Relaxed structures from a DFT study of a neutral As atom on Ge's site in clean Ge(001)-2×1

They can include metastable forms and reference structures, such as a clean host or a free molecule. Learned potentials proposed many of the starting structures, and made any amorphous part.

A slab (AsGe111H16), relaxed in r2SCAN+rVV10 with the first 32 atoms held:
128
Lattice="11.3144 0 0 0 11.3144 0 0 0 32.5" pbc="T T F"
H 3.415 0.586 6
H 9.072 0.586 6
H 5.071 2.242 6
H 10.728 2.242 6
H 0.586 3.415 6
H 6.244 3.415 6
H 2.242 5.071 6
H 7.899 5.071 6
H 3.415 6.244 6
H 9.072 6.244 6
H 5.071 7.899 6
H 10.728 7.899 6
H 0.586 9.072 6
H 6.244 9.072 6
H 2.242 10.728 6
H 7.899 10.728 6
Ge 4.243 1.414 7
Ge 9.9 1.414 7
Ge 1.414 4.243 7
Ge 7.072 4.243 7
Ge 4.243 7.072 7
Ge 9.9 7.072 7
Ge 1.414 9.9 7
Ge 7.072 9.9 7
Ge 0 0 8.414
Ge 5.657 0 8.414
Ge 2.829 2.829 8.414
Ge 8.486 2.829 8.414
Ge 0 5.657 8.414
Ge 5.657 5.657 8.414
Ge 2.829 8.486 8.414
Ge 8.486 8.486 8.414
Ge 1.414 1.414 9.817
Ge 7.071 1.414 9.825
Ge 4.243 4.243 9.824
Ge 9.9 4.243 9.817
Ge 1.414 7.071 9.825
Ge 7.072 7.072 9.816
Ge 4.243 9.9 9.817
Ge 9.9 9.9 9.824
Ge 2.828 0 11.228
Ge 8.486 0 11.242
Ge 0 2.828 11.228
Ge 5.657 2.829 11.242
Ge 2.829 5.657 11.242
Ge 8.486 5.658 11.227
Ge 0 8.486 11.242
Ge 5.658 8.486 11.227
Ge 4.236 1.409 12.646
Ge 9.906 1.419 12.645
Ge 1.409 4.237 12.646
Ge 7.077 4.25 12.645
Ge 4.25 7.077 12.645
Ge 9.894 7.066 12.646
Ge 1.419 9.906 12.645
Ge 7.066 9.894 12.646
Ge 0.006 0.006 14.066
Ge 2.817 2.817 14.066
Ge 8.496 2.84 14.061
Ge 11.308 5.65 14.064
Ge 5.664 5.664 14.066
Ge 2.84 8.496 14.061
Ge 8.475 8.475 14.066
Ge 5.65 11.308 14.064
Ge 7.074 1.419 15.446
Ge 1.418 7.074 15.446
Ge 1.411 1.411 15.502
Ge 4.241 4.241 15.45
Ge 9.902 4.244 15.498
Ge 7.07 7.07 15.504
Ge 4.244 9.902 15.498
Ge 9.897 9.897 15.451
Ge 8.482 0.002 16.858
Ge 5.658 2.829 16.861
Ge 11.31 2.828 16.934
Ge 2.829 5.658 16.861
Ge 8.487 5.654 16.935
Ge 0.002 8.482 16.858
Ge 5.654 8.487 16.935
Ge 2.828 11.31 16.934
Ge 4.269 1.439 18.304
Ge 9.868 1.388 18.308
Ge 7.045 4.215 18.31
Ge 1.439 4.269 18.304
Ge 4.215 7.046 18.31
Ge 9.933 7.092 18.306
Ge 1.388 9.868 18.308
Ge 7.091 9.934 18.306
Ge 5.671 0.026 19.742
Ge 8.427 2.77 19.741
Ge 2.886 2.886 19.726
Ge 5.637 5.637 19.736
Ge 0.026 5.671 19.742
Ge 2.77 8.427 19.741
Ge 8.543 8.543 19.715
Ge 11.29 11.291 19.728
Ge 1.436 1.436 21.017
Ge 9.869 4.228 21.041
Ge 7.101 7.101 21.015
Ge 4.228 9.869 21.041
Ge 4.259 4.259 21.249
Ge 9.916 9.916 21.241
Ge 7.04 1.4 21.265
Ge 1.4 7.04 21.265
Ge 2.819 0 22.424
Ge 0 2.819 22.424
Ge 8.459 5.651 22.429
Ge 5.651 8.459 22.429
Ge 5.655 2.846 22.745
Ge 2.846 5.655 22.745
Ge 11.284 8.463 22.719
Ge 8.463 11.284 22.719
Ge 4.072 1.436 24.03
Ge 9.846 1.569 24.014
Ge 1.436 4.072 24.03
Ge 7.148 4.358 24.022
Ge 4.358 7.148 24.022
Ge 9.68 7.097 24.038
Ge 7.097 9.68 24.038
Ge 1.569 9.846 24.014
Ge 0.688 0.688 24.815
Ge 10.57 4.935 24.764
Ge 4.935 10.57 24.764
As 6.049 6.049 25.447
Ge 8.864 3.299 25.577
Ge 3.299 8.864 25.577
Ge 2.372 2.372 25.656
Ge 7.892 7.892 25.692

A slab (AsGe111H16), relaxed in r2SCAN+rVV10 with the first 32 atoms held:
128
Lattice="11.3144 0 0 0 11.3144 0 0 0 32.5" pbc="T T F"
H 3.415 0.586 6
H 9.072 0.586 6
H 5.071 2.242 6
H 10.728 2.242 6
H 0.586 3.415 6
H 6.244 3.415 6
H 2.242 5.071 6
H 7.899 5.071 6
H 3.415 6.244 6
H 9.072 6.244 6
H 5.071 7.899 6
H 10.728 7.899 6
H 0.586 9.072 6
H 6.244 9.072 6
H 2.242 10.728 6
H 7.899 10.728 6
Ge 4.243 1.414 7
Ge 9.9 1.414 7
Ge 1.414 4.243 7
Ge 7.072 4.243 7
Ge 4.243 7.072 7
Ge 9.9 7.072 7
Ge 1.414 9.9 7
Ge 7.072 9.9 7
Ge 0 0 8.414
Ge 5.657 0 8.414
Ge 2.829 2.829 8.414
Ge 8.486 2.829 8.414
Ge 0 5.657 8.414
Ge 5.657 5.657 8.414
Ge 2.829 8.486 8.414
Ge 8.486 8.486 8.414
Ge 1.414 1.414 9.818
Ge 7.072 1.414 9.825
Ge 4.243 4.243 9.825
Ge 9.9 4.243 9.818
Ge 1.414 7.071 9.825
Ge 7.071 7.071 9.818
Ge 4.243 9.9 9.818
Ge 9.9 9.9 9.825
Ge 2.829 0 11.226
Ge 8.486 0 11.238
Ge 0 2.829 11.226
Ge 5.657 2.829 11.238
Ge 2.829 5.657 11.238
Ge 8.486 5.657 11.225
Ge 0 8.486 11.238
Ge 5.657 8.486 11.225
Ge 4.237 1.409 12.644
Ge 9.905 1.42 12.644
Ge 1.409 4.238 12.644
Ge 7.077 4.249 12.644
Ge 4.249 7.077 12.644
Ge 9.894 7.066 12.644
Ge 1.42 9.905 12.644
Ge 7.066 9.895 12.644
Ge 0.01 0.01 14.057
Ge 2.823 2.823 14.057
Ge 8.49 2.834 14.056
Ge 11.304 5.647 14.057
Ge 5.668 5.668 14.057
Ge 2.834 8.491 14.056
Ge 8.48 8.48 14.057
Ge 5.647 11.305 14.057
Ge 7.068 1.413 15.447
Ge 4.246 4.246 15.445
Ge 1.412 7.069 15.447
Ge 9.902 9.903 15.446
Ge 1.416 1.417 15.493
Ge 9.897 4.24 15.493
Ge 7.075 7.075 15.495
Ge 4.24 9.897 15.493
Ge 8.487 0.002 16.849
Ge 5.655 2.83 16.85
Ge 2.829 5.656 16.85
Ge 0.001 8.487 16.849
Ge 2.828 -0.001 16.916
Ge -0.001 2.828 16.916
Ge 8.488 5.657 16.917
Ge 5.657 8.488 16.917
Ge 4.265 1.44 18.296
Ge 9.879 1.385 18.299
Ge 7.048 4.218 18.296
Ge 1.44 4.265 18.296
Ge 4.218 7.048 18.296
Ge 9.931 7.094 18.297
Ge 1.385 9.879 18.299
Ge 7.094 9.931 18.297
Ge 5.705 0.057 19.714
Ge 2.842 2.842 19.712
Ge 8.464 2.803 19.707
Ge 5.61 5.61 19.709
Ge 0.057 5.705 19.714
Ge 2.803 8.464 19.707
Ge 8.518 8.518 19.699
Ge 11.269 11.269 19.725
Ge 9.931 4.241 21.016
Ge 7.065 7.066 21.005
Ge 4.241 9.932 21.016
Ge 1.397 1.398 21.05
Ge 7.091 1.436 21.234
Ge 4.223 4.223 21.215
Ge 1.436 7.091 21.234
Ge 9.883 9.883 21.233
Ge 11.312 2.832 22.435
Ge 8.506 5.667 22.365
Ge 5.665 8.507 22.366
Ge 2.83 11.313 22.435
Ge 8.489 0.004 22.687
Ge 5.629 2.818 22.678
Ge 2.819 5.629 22.678
Ge 0.005 8.49 22.687
Ge 7.112 4.36 23.928
Ge 4.361 7.111 23.929
Ge 4.259 1.263 24.036
Ge 10.048 1.387 24.027
Ge 1.264 4.258 24.036
Ge 9.949 6.877 23.983
Ge 6.877 9.948 23.983
Ge 1.388 10.048 24.027
Ge 7.857 7.856 24.697
Ge 2.119 2.118 24.782
Ge 9.22 3.528 24.808
Ge 3.529 9.218 24.809
As 6.175 6.175 25.36
Ge 0.446 0.445 25.63
Ge 10.879 5.22 25.645
Ge 5.221 10.878 25.646

A slab (AsGe111H16), relaxed in r2SCAN+rVV10 with the first 32 atoms held:
128
Lattice="11.3144 0 0 0 11.3144 0 0 0 32.5" pbc="T T F"
H 3.415 0.586 6
H 9.072 0.586 6
H 5.071 2.242 6
H 10.728 2.242 6
H 0.586 3.415 6
H 6.244 3.415 6
H 2.242 5.071 6
H 7.899 5.071 6
H 3.415 6.244 6
H 9.072 6.244 6
H 5.071 7.899 6
H 10.728 7.899 6
H 0.586 9.072 6
H 6.244 9.072 6
H 2.242 10.728 6
H 7.899 10.728 6
Ge 4.243 1.414 7
Ge 9.9 1.414 7
Ge 1.414 4.243 7
Ge 7.072 4.243 7
Ge 4.243 7.072 7
Ge 9.9 7.072 7
Ge 1.414 9.9 7
Ge 7.072 9.9 7
Ge 0 0 8.414
Ge 5.657 0 8.414
Ge 2.829 2.829 8.414
Ge 8.486 2.829 8.414
Ge 0 5.657 8.414
Ge 5.657 5.657 8.414
Ge 2.829 8.486 8.414
Ge 8.486 8.486 8.414
Ge 1.414 1.414 9.818
Ge 7.072 1.414 9.825
Ge 4.243 4.243 9.824
Ge 9.9 4.243 9.818
Ge 1.414 7.071 9.824
Ge 7.072 7.071 9.818
Ge 4.243 9.9 9.818
Ge 9.9 9.9 9.824
Ge 2.829 0 11.226
Ge 8.486 0 11.238
Ge 0 2.829 11.226
Ge 5.657 2.829 11.238
Ge 2.829 5.657 11.238
Ge 8.486 5.657 11.226
Ge 0 8.486 11.238
Ge 5.657 8.485 11.226
Ge 4.238 1.41 12.644
Ge 9.906 1.419 12.644
Ge 1.409 4.238 12.644
Ge 7.077 4.248 12.645
Ge 4.248 7.076 12.645
Ge 9.895 7.066 12.643
Ge 1.419 9.906 12.644
Ge 7.067 9.895 12.644
Ge 0.005 0.005 14.058
Ge 2.819 2.82 14.056
Ge 8.495 2.837 14.058
Ge 5.662 5.662 14.058
Ge 11.309 5.653 14.056
Ge 2.838 8.496 14.057
Ge 8.477 8.476 14.057
Ge 5.653 11.31 14.056
Ge 7.075 1.415 15.449
Ge 4.24 4.24 15.449
Ge 1.415 7.076 15.447
Ge 9.897 9.896 15.448
Ge 1.413 1.412 15.492
Ge 9.903 4.246 15.49
Ge 7.068 7.07 15.492
Ge 4.246 9.904 15.491
Ge 2.829 -0.001 16.915
Ge 0.001 2.829 16.912
Ge 5.656 2.825 16.852
Ge 2.828 5.66 16.85
Ge 8.486 5.658 16.912
Ge 0.001 8.488 16.854
Ge 5.658 8.49 16.914
Ge 8.486 11.311 16.854
Ge 4.267 1.434 18.301
Ge 9.882 1.387 18.294
Ge 7.05 4.217 18.293
Ge 1.44 4.267 18.294
Ge 4.215 7.057 18.294
Ge 9.919 7.097 18.295
Ge 1.394 9.877 18.301
Ge 7.095 9.922 18.305
Ge 5.673 0.015 19.721
Ge 8.441 2.777 19.704
Ge 2.87 2.87 19.711
Ge 5.634 5.639 19.695
Ge 0.023 5.684 19.702
Ge 2.784 8.444 19.722
Ge 8.535 8.531 19.722
Ge 11.298 11.295 19.714
Ge 1.435 1.427 21.039
Ge 9.909 4.206 21.011
Ge 7.066 7.089 21.028
Ge 4.221 9.889 21.054
Ge 7.077 1.385 21.223
Ge 4.245 4.281 21.204
Ge 1.39 7.061 21.221
Ge 9.921 9.92 21.227
Ge 2.838 0.02 22.437
Ge 0.007 2.827 22.423
Ge 8.546 5.688 22.356
Ge 5.659 8.485 22.438
Ge 5.621 2.808 22.628
Ge 2.806 5.652 22.669
Ge 0.009 8.499 22.68
Ge 8.495 11.306 22.692
As 7.195 4.299 23.909
Ge 9.874 1.571 24.004
Ge 1.449 4.084 24.014
Ge 9.774 7.084 24.008
Ge 4.152 7.235 24.004
Ge 7.097 9.752 24.026
Ge 1.561 9.898 24.028
Ge 4.101 1.453 24.056
Ge 6.327 6.447 24.7
Ge 0.701 0.727 24.773
Ge 10.636 4.954 24.754
Ge 4.962 10.617 24.77
Ge 2.378 2.399 25.644
Ge 8.901 3.308 25.58
Ge 8.06 8.017 25.613
Ge 3.275 8.958 25.633

A slab (AsGe111H16), relaxed in r2SCAN+rVV10 with the first 32 atoms held:
128
Lattice="11.3144 0 0 0 11.3144 0 0 0 32.5" pbc="T T F"
H 3.415 0.586 6
H 9.072 0.586 6
H 5.071 2.242 6
H 10.728 2.242 6
H 0.586 3.415 6
H 6.244 3.415 6
H 2.242 5.071 6
H 7.899 5.071 6
H 3.415 6.244 6
H 9.072 6.244 6
H 5.071 7.899 6
H 10.728 7.899 6
H 0.586 9.072 6
H 6.244 9.072 6
H 2.242 10.728 6
H 7.899 10.728 6
Ge 4.243 1.414 7
Ge 9.9 1.414 7
Ge 1.414 4.243 7
Ge 7.072 4.243 7
Ge 4.243 7.072 7
Ge 9.9 7.072 7
Ge 1.414 9.9 7
Ge 7.072 9.9 7
Ge 0 0 8.414
Ge 5.657 0 8.414
Ge 2.829 2.829 8.414
Ge 8.486 2.829 8.414
Ge 0 5.657 8.414
Ge 5.657 5.657 8.414
Ge 2.829 8.486 8.414
Ge 8.486 8.486 8.414
Ge 1.414 1.414 9.818
Ge 7.072 1.414 9.824
Ge 4.243 4.243 9.824
Ge 9.9 4.243 9.818
Ge 1.414 7.072 9.824
Ge 7.071 7.071 9.818
Ge 4.243 9.9 9.818
Ge 9.9 9.9 9.824
Ge 2.829 0 11.226
Ge 8.486 0 11.238
Ge 0 2.829 11.226
Ge 5.658 2.829 11.238
Ge 2.829 5.657 11.238
Ge 8.485 5.657 11.226
Ge 0 8.486 11.238
Ge 5.657 8.486 11.226
Ge 4.238 1.41 12.644
Ge 9.905 1.419 12.644
Ge 1.409 4.238 12.644
Ge 7.076 4.248 12.645
Ge 4.248 7.077 12.644
Ge 9.895 7.066 12.643
Ge 1.42 9.905 12.644
Ge 7.066 9.895 12.644
Ge 0.01 0.01 14.057
Ge 2.824 2.824 14.056
Ge 8.49 2.833 14.057
Ge 11.304 5.648 14.056
Ge 5.665 5.667 14.058
Ge 2.834 8.491 14.058
Ge 8.481 8.481 14.056
Ge 5.648 11.305 14.056
Ge 7.068 1.412 15.449
Ge 4.243 4.247 15.45
Ge 1.41 7.069 15.448
Ge 9.904 9.902 15.448
Ge 1.418 1.417 15.491
Ge 9.898 4.239 15.492
Ge 7.074 7.075 15.49
Ge 4.24 9.899 15.492
Ge 2.828 0 16.915
Ge 8.488 0 16.85
Ge 0.004 2.83 16.914
Ge 5.653 2.828 16.852
Ge 2.825 5.658 16.854
Ge 8.486 5.657 16.912
Ge 0.002 8.487 16.854
Ge 5.658 8.487 16.912
Ge 4.263 1.438 18.301
Ge 9.886 1.387 18.294
Ge 7.046 4.221 18.292
Ge 1.436 4.267 18.305
Ge 4.216 7.054 18.294
Ge 9.925 7.091 18.295
Ge 1.392 9.879 18.3
Ge 7.096 9.925 18.294
Ge 5.698 0.041 19.711
Ge 2.844 2.845 19.721
Ge 8.468 2.806 19.695
Ge 5.605 5.612 19.703
Ge 0.045 5.706 19.722
Ge 2.809 8.47 19.715
Ge 8.513 8.509 19.702
Ge 11.273 11.269 19.721
Ge 9.917 4.238 21.029
Ge 7.033 7.08 21.01
Ge 4.254 9.921 21.041
Ge 1.402 1.393 21.052
Ge 7.11 1.416 21.204
Ge 4.213 4.248 21.222
Ge 1.434 7.092 21.227
Ge 9.89 9.876 21.22
Ge 2.846 0.012 22.437
Ge 11.313 2.831 22.437
Ge 8.515 5.718 22.357
Ge 5.655 8.493 22.423
Ge 5.637 2.793 22.628
Ge 2.82 5.666 22.692
Ge 0.013 8.496 22.68
Ge 8.481 11.292 22.669
As 7.128 4.366 23.91
Ge 10.065 1.322 24.004
Ge 1.267 4.266 24.024
Ge 9.914 6.945 24.008
Ge 4.4 7.044 24.005
Ge 6.914 9.934 24.013
Ge 1.413 10.047 24.028
Ge 4.282 1.273 24.056
Ge 9.277 3.498 24.698
Ge 2.133 2.133 24.772
Ge 7.785 7.808 24.755
Ge 3.557 9.186 24.771
Ge 0.472 0.445 25.635
Ge 10.847 5.23 25.611
Ge 6.138 6.073 25.581
Ge 5.227 10.862 25.642

A slab (AsGe111H16), relaxed in r2SCAN+rVV10 with the first 32 atoms held:
128
Lattice="11.3144 0 0 0 11.3144 0 0 0 32.5" pbc="T T F"
H 3.415 0.586 6
H 9.072 0.586 6
H 5.071 2.242 6
H 10.728 2.242 6
H 0.586 3.415 6
H 6.244 3.415 6
H 2.242 5.071 6
H 7.899 5.071 6
H 3.415 6.244 6
H 9.072 6.244 6
H 5.071 7.899 6
H 10.728 7.899 6
H 0.586 9.072 6
H 6.244 9.072 6
H 2.242 10.728 6
H 7.899 10.728 6
Ge 4.243 1.414 7
Ge 9.9 1.414 7
Ge 1.414 4.243 7
Ge 7.072 4.243 7
Ge 4.243 7.072 7
Ge 9.9 7.072 7
Ge 1.414 9.9 7
Ge 7.072 9.9 7
Ge 0 0 8.414
Ge 5.657 0 8.414
Ge 2.829 2.829 8.414
Ge 8.486 2.829 8.414
Ge 0 5.657 8.414
Ge 5.657 5.657 8.414
Ge 2.829 8.486 8.414
Ge 8.486 8.486 8.414
Ge 1.414 1.414 9.817
Ge 7.071 1.414 9.825
Ge 4.243 4.243 9.825
Ge 9.9 4.243 9.817
Ge 1.414 7.071 9.825
Ge 7.072 7.072 9.818
Ge 4.243 9.9 9.818
Ge 9.9 9.9 9.825
Ge 2.828 0 11.225
Ge 8.486 0 11.238
Ge 0 2.829 11.225
Ge 5.657 2.829 11.24
Ge 2.829 5.657 11.238
Ge 8.486 5.657 11.225
Ge 0 8.486 11.239
Ge 5.657 8.486 11.225
Ge 4.236 1.408 12.645
Ge 9.906 1.42 12.643
Ge 1.409 4.238 12.643
Ge 7.078 4.25 12.645
Ge 4.248 7.077 12.644
Ge 9.894 7.066 12.645
Ge 1.42 9.906 12.645
Ge 7.066 9.895 12.644
Ge 0.004 0.006 14.057
Ge 2.817 2.819 14.057
Ge 8.497 2.839 14.057
Ge 5.663 5.664 14.057
Ge 11.31 5.652 14.057
Ge 2.838 8.495 14.057
Ge 8.476 8.477 14.057
Ge 5.651 11.307 14.057
Ge 7.074 1.417 15.444
Ge 4.24 4.241 15.444
Ge 1.416 7.075 15.447
Ge 9.898 9.897 15.447
Ge 1.41 1.412 15.494
Ge 9.905 4.246 15.494
Ge 7.068 7.072 15.495
Ge 4.246 9.9 15.495
Ge 8.483 0 16.848
Ge 5.657 2.829 16.846
Ge 2.831 5.658 16.848
Ge 0 2.829 16.921
Ge 8.489 5.661 16.914
Ge 0 8.486 16.851
Ge 5.657 8.486 16.923
Ge 2.825 11.311 16.914
Ge 4.267 1.438 18.289
Ge 9.872 1.385 18.298
Ge 7.048 4.219 18.289
Ge 1.442 4.273 18.298
Ge 4.212 7.046 18.303
Ge 9.923 7.099 18.299
Ge 1.391 9.873 18.299
Ge 7.102 9.925 18.302
Ge 5.662 0.014 19.709
Ge 8.448 2.801 19.71
Ge 2.867 2.857 19.709
Ge 5.653 5.643 19.708
Ge 0.026 5.685 19.708
Ge 2.78 8.438 19.721
Ge 8.534 8.534 19.72
Ge 11.288 11.287 19.707
Ge 1.414 1.424 21.025
Ge 9.899 4.234 21.028
Ge 7.084 7.096 21.039
Ge 4.23 9.877 21.041
Ge 7.087 1.369 21.206
Ge 4.228 4.289 21.206
Ge 1.395 7.056 21.23
Ge 9.919 9.915 21.23
Ge 0.001 2.828 22.411
Ge 8.498 5.664 22.393
Ge 5.657 8.486 22.435
Ge 2.814 11.31 22.392
As 5.657 2.828 22.665
Ge 2.813 5.665 22.713
Ge 0 8.486 22.699
Ge 8.502 11.306 22.713
Ge 4.063 1.41 24.008
Ge 9.896 1.568 24.01
Ge 1.419 4.088 24.011
Ge 7.251 4.247 24.009
Ge 9.746 7.08 24.019
Ge 4.2 7.239 24.027
Ge 7.116 9.731 24.027
Ge 1.568 9.892 24.018
Ge 4.989 10.607 24.747
Ge 0.721 0.716 24.766
Ge 10.594 4.941 24.763
Ge 6.326 6.363 24.751
Ge 2.39 2.416 25.627
Ge 8.926 3.241 25.624
Ge 8.027 8 25.63
Ge 3.288 8.971 25.627

A slab (AsGe111H16), relaxed in r2SCAN+rVV10 with the first 32 atoms held:
128
Lattice="11.3144 0 0 0 11.3144 0 0 0 32.5" pbc="T T F"
H 3.415 0.586 6
H 9.072 0.586 6
H 5.071 2.242 6
H 10.728 2.242 6
H 0.586 3.415 6
H 6.244 3.415 6
H 2.242 5.071 6
H 7.899 5.071 6
H 3.415 6.244 6
H 9.072 6.244 6
H 5.071 7.899 6
H 10.728 7.899 6
H 0.586 9.072 6
H 6.244 9.072 6
H 2.242 10.728 6
H 7.899 10.728 6
Ge 4.243 1.414 7
Ge 9.9 1.414 7
Ge 1.414 4.243 7
Ge 7.072 4.243 7
Ge 4.243 7.072 7
Ge 9.9 7.072 7
Ge 1.414 9.9 7
Ge 7.072 9.9 7
Ge 0 0 8.414
Ge 5.657 0 8.414
Ge 2.829 2.829 8.414
Ge 8.486 2.829 8.414
Ge 0 5.657 8.414
Ge 5.657 5.657 8.414
Ge 2.829 8.486 8.414
Ge 8.486 8.486 8.414
Ge 1.414 1.414 9.818
Ge 7.071 1.415 9.825
Ge 4.243 4.242 9.825
Ge 9.901 4.243 9.817
Ge 1.414 7.072 9.825
Ge 7.071 7.071 9.817
Ge 4.243 9.9 9.818
Ge 9.9 9.9 9.825
Ge 2.828 0 11.225
Ge 8.486 0 11.238
Ge 0 2.828 11.225
Ge 5.657 2.829 11.24
Ge 2.829 5.657 11.238
Ge 8.486 5.658 11.225
Ge 0 8.486 11.239
Ge 5.657 8.486 11.224
Ge 4.237 1.408 12.645
Ge 9.906 1.419 12.643
Ge 1.409 4.237 12.643
Ge 7.078 4.249 12.645
Ge 4.248 7.077 12.643
Ge 9.895 7.066 12.644
Ge 1.42 9.905 12.645
Ge 7.067 9.895 12.643
Ge 0.01 0.01 14.057
Ge 2.822 2.823 14.057
Ge 8.493 2.834 14.056
Ge 11.305 5.647 14.057
Ge 5.668 5.669 14.056
Ge 2.834 8.489 14.057
Ge 8.481 8.482 14.056
Ge 5.647 11.303 14.056
Ge 7.069 1.411 15.444
Ge 4.246 4.246 15.444
Ge 1.411 7.069 15.447
Ge 9.904 9.903 15.447
Ge 1.415 1.417 15.494
Ge 9.9 4.239 15.494
Ge 7.075 7.076 15.493
Ge 4.241 9.895 15.493
Ge 8.486 0.002 16.848
Ge 5.658 2.828 16.846
Ge 2.829 5.654 16.848
Ge 0 2.828 16.922
Ge 8.49 5.66 16.913
Ge 0 8.486 16.851
Ge 5.658 8.485 16.92
Ge 2.826 11.311 16.913
Ge 4.267 1.438 18.289
Ge 9.876 1.384 18.302
Ge 7.049 4.219 18.289
Ge 1.44 4.272 18.302
Ge 4.214 7.044 18.298
Ge 9.927 7.094 18.298
Ge 1.389 9.877 18.298
Ge 7.101 9.927 18.298
Ge 5.686 0.038 19.71
Ge 2.842 2.831 19.707
Ge 8.473 2.825 19.708
Ge 5.629 5.618 19.71
Ge 0.048 5.705 19.72
Ge 2.803 8.46 19.707
Ge 8.512 8.51 19.707
Ge 11.267 11.265 19.72
Ge 1.389 1.402 21.04
Ge 9.923 4.258 21.041
Ge 7.059 7.071 21.029
Ge 4.251 9.903 21.029
Ge 7.119 1.401 21.204
Ge 4.194 4.257 21.203
Ge 1.431 7.092 21.227
Ge 9.883 9.879 21.227
Ge 11.313 2.83 22.434
Ge 8.489 5.672 22.396
Ge 5.656 8.488 22.413
Ge 2.82 11.303 22.395
As 5.657 2.828 22.663
Ge 2.819 5.673 22.71
Ge 0 8.486 22.696
Ge 8.495 11.298 22.711
Ge 4.241 1.236 24.009
Ge 10.069 1.369 24.025
Ge 1.246 4.285 24.024
Ge 7.074 4.42 24.01
Ge 9.911 6.918 24.02
Ge 4.397 7.063 24.011
Ge 6.919 9.905 24.01
Ge 1.405 10.053 24.019
Ge 2.128 2.163 24.747
Ge 9.188 3.491 24.746
Ge 7.775 7.769 24.761
Ge 3.543 9.2 24.76
Ge 0.489 0.461 25.627
Ge 10.826 5.192 25.625
Ge 6.074 6.099 25.624
Ge 5.242 10.869 25.622

A slab (AsGe111H16), relaxed in r2SCAN+rVV10 with the first 32 atoms held:
128
Lattice="11.3144 0 0 0 11.3144 0 0 0 32.5" pbc="T T F"
H 3.415 0.586 6
H 9.072 0.586 6
H 5.071 2.242 6
H 10.728 2.242 6
H 0.586 3.415 6
H 6.244 3.415 6
H 2.242 5.071 6
H 7.899 5.071 6
H 3.415 6.244 6
H 9.072 6.244 6
H 5.071 7.899 6
H 10.728 7.899 6
H 0.586 9.072 6
H 6.244 9.072 6
H 2.242 10.728 6
H 7.899 10.728 6
Ge 4.243 1.414 7
Ge 9.9 1.414 7
Ge 1.414 4.243 7
Ge 7.072 4.243 7
Ge 4.243 7.072 7
Ge 9.9 7.072 7
Ge 1.414 9.9 7
Ge 7.072 9.9 7
Ge 0 0 8.414
Ge 5.657 0 8.414
Ge 2.829 2.829 8.414
Ge 8.486 2.829 8.414
Ge 0 5.657 8.414
Ge 5.657 5.657 8.414
Ge 2.829 8.486 8.414
Ge 8.486 8.486 8.414
Ge 1.415 1.414 9.818
Ge 7.071 1.414 9.824
Ge 4.242 4.243 9.824
Ge 9.9 4.243 9.818
Ge 1.414 7.072 9.824
Ge 7.071 7.071 9.818
Ge 4.243 9.9 9.818
Ge 9.9 9.901 9.824
Ge 2.828 0 11.226
Ge 8.486 0 11.237
Ge 0 2.829 11.225
Ge 5.657 2.829 11.237
Ge 2.828 5.657 11.237
Ge 8.486 5.658 11.226
Ge 0 8.487 11.237
Ge 5.657 8.486 11.226
Ge 4.238 1.41 12.644
Ge 9.905 1.419 12.644
Ge 1.409 4.238 12.644
Ge 7.076 4.247 12.643
Ge 4.248 7.076 12.644
Ge 9.896 7.068 12.643
Ge 1.419 9.905 12.644
Ge 7.066 9.896 12.644
Ge 0.005 0.005 14.057
Ge 2.819 2.819 14.056
Ge 8.495 2.837 14.055
Ge 5.661 5.66 14.056
Ge 11.311 5.654 14.056
Ge 2.838 8.495 14.055
Ge 8.477 8.478 14.056
Ge 5.652 11.31 14.057
Ge 7.075 1.415 15.449
Ge 4.24 4.238 15.449
Ge 1.418 7.076 15.448
Ge 1.413 1.41 15.492
Ge 9.903 4.245 15.487
Ge 7.069 7.069 15.487
Ge 4.244 9.904 15.49
Ge 9.896 9.899 15.45
Ge 2.829 0 16.917
Ge 8.485 0.001 16.858
Ge 5.654 2.822 16.853
Ge 11.313 2.829 16.909
Ge 2.829 5.658 16.851
Ge 8.486 5.657 16.908
Ge 0.004 8.491 16.852
Ge 5.658 8.486 16.91
Ge 4.266 1.433 18.304
Ge 9.88 1.395 18.3
Ge 7.048 4.22 18.289
Ge 1.44 4.26 18.292
Ge 4.217 7.056 18.293
Ge 9.923 7.094 18.289
Ge 1.391 9.881 18.303
Ge 7.09 9.92 18.3
Ge 5.675 0.012 19.721
Ge 8.424 2.777 19.712
Ge 2.873 2.874 19.714
Ge 5.621 5.622 19.697
Ge 0.036 5.693 19.698
Ge 2.784 8.442 19.717
Ge 8.547 8.537 19.71
Ge 11.295 11.302 19.717
Ge 1.431 1.437 21.039
Ge 9.926 4.203 20.999
Ge 7.043 7.114 20.996
Ge 4.222 9.881 21.048
Ge 7.055 1.388 21.23
Ge 4.252 4.259 21.224
Ge 1.405 7.055 21.225
Ge 9.916 9.927 21.228
As 8.483 5.659 22.346
Ge 2.824 0.005 22.433
Ge 0.004 2.828 22.455
Ge 5.654 8.486 22.458
Ge 8.487 -0.001 22.689
Ge 5.655 2.828 22.662
Ge 2.828 5.655 22.684
Ge -0.001 8.485 22.661
Ge 4.1 1.444 24.021
Ge 9.877 1.551 24.025
Ge 1.468 4.089 24.037
Ge 7.218 4.245 23.989
Ge 9.751 7.07 23.99
Ge 4.192 7.22 24.035
Ge 7.101 9.762 24.03
Ge 1.553 9.871 24.02
Ge 10.627 4.913 24.729
Ge 6.346 6.4 24.738
Ge 0.697 0.691 24.771
Ge 4.962 10.621 24.76
Ge 2.381 2.358 25.629
Ge 8.928 3.296 25.589
Ge 8.047 8.019 25.599
Ge 3.281 8.957 25.616
